Relaxed surfaces of Sr8Ni (Fm-3m)

Miller indices refer to the conventional cell with roughly a = 12.2 Å. A slab's termination, or an adsorbate's site, needn't be the most stable one. Unless it was free, the lattice is the bulk crystal's, which may come from another functional.

A (111) slab (2 Ni and 16 Sr atoms, net moment 1 μB), relaxed in r2SCAN:
18
Lattice="8.6052 0 0 -4.3026 7.4523 0 0 0 25.9392" pbc="T T F"
Sr 0 2.435 7.833
Sr 4.303 2.484 7.783
Sr -2.194 6.235 7.833
Sr 2.194 6.235 7.833
Ni 0 0 9.443
Sr 2.094 1.209 11.166
Sr 6.511 1.209 11.166
Sr 0 4.968 11.2
Sr 4.303 5.034 11.166
Sr 0 0 14.739
Sr -2.094 3.759 14.773
Sr 2.094 3.759 14.773
Sr 0 7.387 14.773
Ni 0 4.968 16.496
Sr 0 2.533 18.106
Sr -2.109 6.186 18.106
Sr 2.109 6.186 18.106
Sr 4.303 2.484 18.156

A (331) slab (4 Ni and 32 Sr atoms, net moment 1.9 μB), relaxed in r2SCAN with the first 18 atoms held:
36
Lattice="8.6052 0 0 4.3026 18.7546 0 0 0 27.8488" pbc="T T F"
Sr 2.092 2.454 11.773
Sr 6.513 2.454 11.773
Sr 4.303 11.764 11.85
Sr 8.605 11.845 11.83
Ni 4.303 8.884 12.528
Sr 8.605 5.923 13.226
Sr 4.303 6.004 13.207
Sr 6.513 15.313 13.284
Sr 10.698 15.313 13.284
Sr 0 0 14.622
Sr 2.21 9.364 14.565
Sr 6.395 9.364 14.565
Sr 8.605 18.673 14.641
Ni 8.605 15.793 15.32
Sr 4.303 12.832 16.018
Sr 8.605 12.913 15.999
Sr 2.092 3.468 16.076
Sr 6.513 3.468 16.076
Sr 2.107 1.46 7.844
Sr 6.498 1.46 7.844
Sr 8.605 4.807 9.086
Sr 4.303 4.909 9.052
Ni 8.605 1.945 9.739
Sr 8.605 17.641 10.43
Sr 4.303 17.824 10.443
Sr 2.21 8.372 10.548
Sr 6.395 8.372 10.548
Sr 6.513 16.305 17.3
Sr 10.698 16.305 17.3
Sr 8.605 6.853 17.406
Sr 4.303 7.036 17.419
Ni 8.605 3.978 18.11
Sr 4.303 1.014 18.797
Sr 8.605 1.115 18.763
Sr 2.107 4.463 20.005
Sr 6.498 4.463 20.005

A (110) slab (3 Ni and 24 Sr atoms, net moment 1.8 μB), relaxed in r2SCAN:
27
Lattice="8.6052 0 0 0 12.1696 0 0 0 28.1899" pbc="T T F"
Sr 2.113 0 7.793
Sr 6.493 0 7.793
Ni 0 0 9.72
Sr 4.303 3.253 9.725
Sr 4.303 8.916 9.725
Sr 0 2.969 9.785
Sr 0 9.201 9.785
Sr 2.115 0 11.805
Sr 6.49 0 11.805
Sr 2.189 6.085 12.054
Sr 6.416 6.085 12.054
Sr 0 2.951 14.095
Sr 4.303 3.118 14.095
Ni 4.303 6.085 14.095
Sr 4.303 9.051 14.095
Sr 0 9.219 14.095
Sr 2.189 6.085 16.135
Sr 6.416 6.085 16.135
Sr 2.115 0 16.385
Sr 6.49 0 16.385
Sr 0 2.969 18.405
Sr 0 9.201 18.405
Ni 0 0 18.47
Sr 4.303 3.253 18.465
Sr 4.303 8.916 18.465
Sr 2.113 0 20.397
Sr 6.493 0 20.397

A (211) slab (5 Ni and 40 Sr atoms, net moment 0.4 μB), relaxed in r2SCAN:
45
Lattice="8.6052 0 0 0 21.0784 0 0 0 30.1685" pbc="T T F"
Sr 0 1.843 7.87
Sr 2.074 19.514 9.045
Sr 6.531 19.514 9.045
Ni 0 0.152 10.15
Sr 0 15.943 10.101
Sr 0 5.572 10.227
Sr 4.303 15.902 10.238
Sr 2.212 12.357 11.34
Sr 6.393 12.357 11.34
Sr 2.077 1.836 11.383
Sr 6.528 1.836 11.383
Sr 4.303 8.565 12.225
Ni 4.303 14.028 12.498
Sr 0 19.452 12.57
Sr 4.303 19.415 12.69
Sr 0 8.81 12.757
Sr 2.222 15.768 13.735
Sr 6.383 15.768 13.735
Sr 2.093 5.338 13.932
Sr 6.512 5.338 13.932
Sr 4.303 12.242 14.872
Sr 0 12.336 15.025
Sr 0 1.716 15.144
Ni 0 7.026 15.084
Sr 4.303 1.81 15.296
Sr 2.093 8.714 16.236
Sr 6.512 8.714 16.236
Sr 2.222 19.363 16.434
Sr 6.383 19.363 16.434
Sr 0 5.242 17.411
Sr 4.303 15.715 17.479
Sr 0 15.679 17.598
Ni 4.303 0.025 17.67
Sr 4.303 5.488 17.943
Sr 2.212 1.695 18.829
Sr 6.393 1.695 18.829
Sr 2.077 12.216 18.785
Sr 6.528 12.216 18.785
Sr 0 8.48 19.941
Sr 4.303 19.228 19.931
Ni 0 13.9 20.019
Sr 0 19.187 20.067
Sr 2.074 15.616 21.124
Sr 6.531 15.616 21.124
Sr 0 12.209 22.298
